Computed properties of MgTaI4 (R-3m)

This crystal was modelled from MgVI4 (R-3m; itself a constructed crystal) by replacing V by Ta.

The geometry is from r2SCAN+D3(BJ) (our DFT code, 500 eV cutoff) under symmetry constraints. Values from the hybrid HSE06+D3(BJ) (our DFT code) and rVV10 (our DFT code) follow a separate relaxation.

Computing times, on virtual CPUs of a shared AMD EPYC server
Method | k-points | One run
r2SCAN+D3(BJ) (our DFT code) | 10×10×10 | 1.7 min on 1 CPU
rVV10 (our DFT code) | 10×10×10 | 60 s on 1 CPU
SCAN+rVV10 (VASP) | 10×10×10 | not given
r2SCAN+rVV10 (VASP) | 10×10×10 | not given
HSE06+D3(BJ) (our DFT code) | 10×10×10 | 65 s on 16 CPUs
One run is the wall time to compute the 6-atom cell from scratch, at fixed geometry with those k-points, plus any analysis of its bands, orbitals and charges, which differs between methods.

A machine-learned potential finds that this structure, once disturbed, distorts and gains at least 138 meV per atom. The formation energy's elemental references include the I2 molecule. HSE06+D3(BJ) (our DFT code): In tests on layered crystals, this functional made a layer's own lattice about 1% too small, and put the layers about 3% too close. HSE06+D3(BJ) tends to make a metal's bands too wide and its moments too large, so a GGA is often nearer to measurement. The density of states is a broadened average over interpolated bands, and can be 20% or more from the value at the Fermi level itself. A review of the runs doubts the band gap and density of states from r2SCAN+D3(BJ) (our DFT code), SCAN+rVV10 (VASP), r2SCAN+rVV10 (VASP) and HSE06+D3(BJ) (our DFT code), as a missing or small moment may come from starting with too little spin, or none.

data_MgTaI4
_symmetry_space_group_name_H-M 'R-3m'
_symmetry_Int_Tables_number 166
_cell_length_a 3.932
_cell_length_b 3.932
_cell_length_c 42.056
_cell_angle_alpha 90
_cell_angle_beta 90
_cell_angle_gamma 120
loop_
_atom_site_label
_atom_site_fract_x
_atom_site_fract_y
_atom_site_fract_z
Mg1 0 0 0
Ta1 0 0 0.5
I1 0 0 0.2078
I2 0 0 0.3747

Property | r2SCAN+D3(BJ) | HSE06+D3(BJ) | rVV10
Formation energy (eV/atom) | −0.768 | −0.838 | −0.743
Volume per atom (Å³) | 31.28 | 28.65 | 31.90
Bulk modulus (GPa) | n/a | n/a | 24
Density of states at E_F (states/eV per atom) | 0.37 | 0.29 | 0.41
Shear modulus (GPa) | n/a | n/a | 12
Highest phonon at Γ (cm⁻¹) | 312 | n/a | 293

It has no band gap in r2SCAN+D3(BJ), and the states at the Fermi level are mainly Ta d. It has none in HSE06+D3(BJ) either.

At 0 K, r2SCAN+D3(BJ) finds no imaginary vibration at the zone centre.